Relaxed structures: β-Al0.75In0.25GaO3/β-AlIn0.5Ga0.5O3 on β-AlIn0.5Ga0.5O3(−201)

Each layer is strained to the substrate's lattice, and an alloy is one ordered cell. In a superlattice, the layers' middles were held while the interfaces relaxed.

Bulk beta-Al0.75In0.25GaO3, strained in its (-201) plane (Al0.75In0.25GaO3), relaxed in r2SCAN:
{"group": "Pm", "cell": {"a": 5.803, "b": 3.068, "c": 12.211, "beta": 102.1}, "sites": [["Al", "1a", 0.3311, 0, 0.6662], ["Al", "1b", 0.295, 0.5, 0.1495], ["Al", "1b", 0.6795, 0.5, 0.8402], ["Ga", "1a", 0.1945, 0, 0.9071], ["Ga", "1a", 0.7841, 0, 0.0802], ["Ga", "1b", 0.2135, 0.5, 0.4214], ["Ga", "1b", 0.8186, 0.5, 0.6058], ["In", "1a", 0.6782, 0, 0.3411], ["O", "1a", 0.0994, 0, 0.15], ["O", "1a", 0.2781, 0, 0.5077], ["O", "1a", 0.4375, 0, 0.8259], ["O", "1a", 0.5387, 0, 0.1588], ["O", "1a", 0.7656, 0, 0.5206], ["O", "1a", 0.8794, 0, 0.8351], ["O", "1b", 0.1352, 0.5, 0.6688], ["O", "1b", 0.245, 0.5, 0.9929], ["O", "1b", 0.4055, 0.5, 0.3161], ["O", "1b", 0.5698, 0.5, 0.6817], ["O", "1b", 0.7338, 0.5, 0.9941], ["O", "1b", 0.9175, 0.5, 0.337]]}

A superlattice of the two layers (21 Al, 18 Ga, 9 In and 72 O atoms), relaxed in r2SCAN:
120
Lattice="14.9797 0 0 0 3.068 0 5.9366 0 27.9821" pbc="T T T"
In 9.994 0 0.003
O 13.373 0 0.859
O 3.112 0 1.024
O 11.16 1.534 0.976
O 5.746 1.534 1.136
O 0.835 1.534 1.228
O 8.294 0 1.293
Ga 14.968 0 1.766
Ga 7.414 1.534 1.795
Ga 11.24 1.534 2.833
Ga 3.388 0 2.878
O 10.317 0 3.29
O 2.531 1.534 3.46
O 15.13 0 3.643
O 7.408 1.534 3.634
O 5.051 0 3.697
O 12.832 1.534 3.706
In 8.6 0 4.607
Al 13.499 0 4.641
Al 1.108 1.534 4.622
Al 5.721 1.534 4.633
O 1.768 0 5.593
O 6.659 0 5.648
O 14.44 1.534 5.58
O 12.031 0 5.841
O 4.307 1.534 5.825
O 9.406 1.534 5.752
Ga 11.117 1.534 6.34
Ga 3.446 0 6.384
Ga 14.707 1.534 7.433
Ga 6.892 0 7.511
O 13.842 0 7.977
O 6.03 1.534 8.074
O 10.951 1.534 8.202
O 3.651 0 8.26
O 8.554 0 8.323
O 16.319 1.534 8.315
Al 2.005 0 9.246
In 12.107 0 9.249
Al 9.236 1.534 9.232
Al 4.625 1.534 9.266
O 5.288 0 10.229
O 2.967 1.534 10.215
O 10.174 0 10.281
O 12.917 1.534 10.392
O 15.532 0 10.478
O 7.814 1.534 10.454
Ga 6.968 0 11.044
Ga 14.623 1.534 11.001
Ga 3.214 1.534 12.076
Ga 10.411 0 12.157
O 17.329 0 12.623
O 9.541 1.534 12.691
O 7.166 0 12.922
O 14.451 1.534 12.867
O 12.062 0 13.01
O 4.83 1.534 12.953
Al 5.508 0 13.871
In 15.599 0 13.9
Al 8.18 1.534 13.943
Al 12.735 1.534 13.933
O 6.461 1.534 14.849
O 8.905 0 14.854
O 13.684 0 14.999
O 16.402 1.534 15.049
O 4.043 0 15.125
O 11.286 1.534 15.123
Al 10.533 0 15.647
Ga 18.105 1.534 15.655
Ga 6.535 1.534 16.701
Al 13.931 0 16.807
O 5.715 0 17.306
O 13.187 1.534 17.302
O 10.853 0 17.445
O 8.217 1.534 17.372
O 17.876 1.534 17.524
O 15.491 0 17.682
In 8.97 0 18.546
Al 11.811 1.534 18.537
In 3.998 0 18.591
Al 16.162 1.534 18.6
O 12.475 0 19.475
O 10.132 1.534 19.575
O 17.105 0 19.705
O 4.74 1.534 19.766
O 14.775 1.534 19.847
O 7.284 0 19.908
Al 14.038 0 20.354
Ga 6.406 1.534 20.436
Ga 10.045 1.534 21.423
Al 17.393 0 21.505
O 9.167 0 21.951
O 16.656 1.534 22.012
O 11.711 1.534 22.093
O 14.326 0 22.154
O 6.319 1.534 22.284
O 18.956 0 22.384
Al 15.268 1.534 23.222
In 7.462 0 23.274
In 12.454 0 23.268
Al 19.62 1.534 23.322
O 15.93 0 24.166
O 13.604 1.534 24.266
O 5.583 0 24.395
O 8.199 1.534 24.452
O 18.236 1.534 24.539
O 10.754 0 24.592
Al 17.49 0 25.025
Ga 9.871 1.534 25.097
Ga 13.544 1.534 26.11
Al 5.873 0 26.18
O 12.659 0 26.627
O 20.119 1.534 26.703
O 17.785 0 26.82
O 15.204 1.534 26.792
O 9.794 1.534 26.941
O 7.443 0 27.027
In 10.946 0 27.941
Al 18.697 1.534 27.864
Al 8.115 1.534 27.951
